Trigonal Ba3Sb2S4Te2 from first principles

This crystal was built from Ca3Sb2S4Te2 (R-3m; itself a constructed crystal) by replacing Ca by Ba.

Method
Structure relaxed by r2SCAN+rVV10 in our DFT code. Also run on that structure: the hybrid HSE06 (our DFT code) and the hybrid HISS+SOC (our DFT code). Relaxed separately: rVV10 (our DFT code).

Computing times, on virtual CPUs of a shared AMD EPYC server
Method | k-points | One run
r2SCAN+rVV10 (our DFT code) | 7×7×7 | 82 s on 2 CPUs
rVV10 (our DFT code) | 7×7×7 | 1.7 min on 1 CPU
r2SCAN (VASP) | 7×7×7 | not given
HISS+SOC (our DFT code) | 4×4×4 | 2.7 min on 12 CPUs
HSE06 (our DFT code) | 4×4×4 | 54 s on 4 CPUs
One run is the wall time to compute the 11-atom cell from scratch, at fixed geometry with those k-points, plus any analysis of its bands, orbitals and charges, which differs between methods. Semilocal runs correct the energies, forces and stresses of HSE06 (our DFT code) for a coarse k-mesh, and a single run's time leaves them out.

The formation energy's elemental references include the S8 molecule. HISS is a doubly range-separated hybrid on PBE, with exact exchange only at middle range. The HSE06 k-mesh is coarse, which can put its gap about 0.05 eV off.

Structure
The crystal is trigonal, R-3m (No. 166, hexagonal axes), with a = 4.364 Å, c = 62.863 Å. Its sites are S 6c (0, 0, 0.0900), 6c (0, 0, 0.3636); Ba 3a (0, 0, 0), 6c (0, 0, 0.2728); Sb 6c (0, 0, 0.4496); Te 6c (0, 0, 0.1908). Ba has 6 S at 3.13 to 3.16 Å; Sb has 3 S at 3.01 and 3 Te at 3.01 Å.

Properties
Property | Method and value
Band gap (eV) | r2SCAN+rVV10 gives 0.71, HSE06 gives 0.95, rVV10 gives 0.51, HISS+SOC gives 0.86
Formation energy (eV/atom) | r2SCAN+rVV10 gives −1.419, rVV10 gives −1.331
Volume per atom (Å³) | r2SCAN+rVV10 gives 31.42, rVV10 gives 32.23
Bulk modulus (GPa) | rVV10 gives 40
Harmonic-mean electron mass (m_e) | r2SCAN+rVV10 gives 0.232, HSE06 gives 0.229, rVV10 gives 0.210
Harmonic-mean hole mass (m_e) | r2SCAN+rVV10 gives 1.72, HSE06 gives 1.42, rVV10 gives 2.44

In r2SCAN+rVV10 the gap is direct; the valence edge is mainly Te p and Sb p; the conduction edge is mainly Sb p.

Stability
At 0 K, r2SCAN+rVV10 finds no imaginary vibration at the zone centre.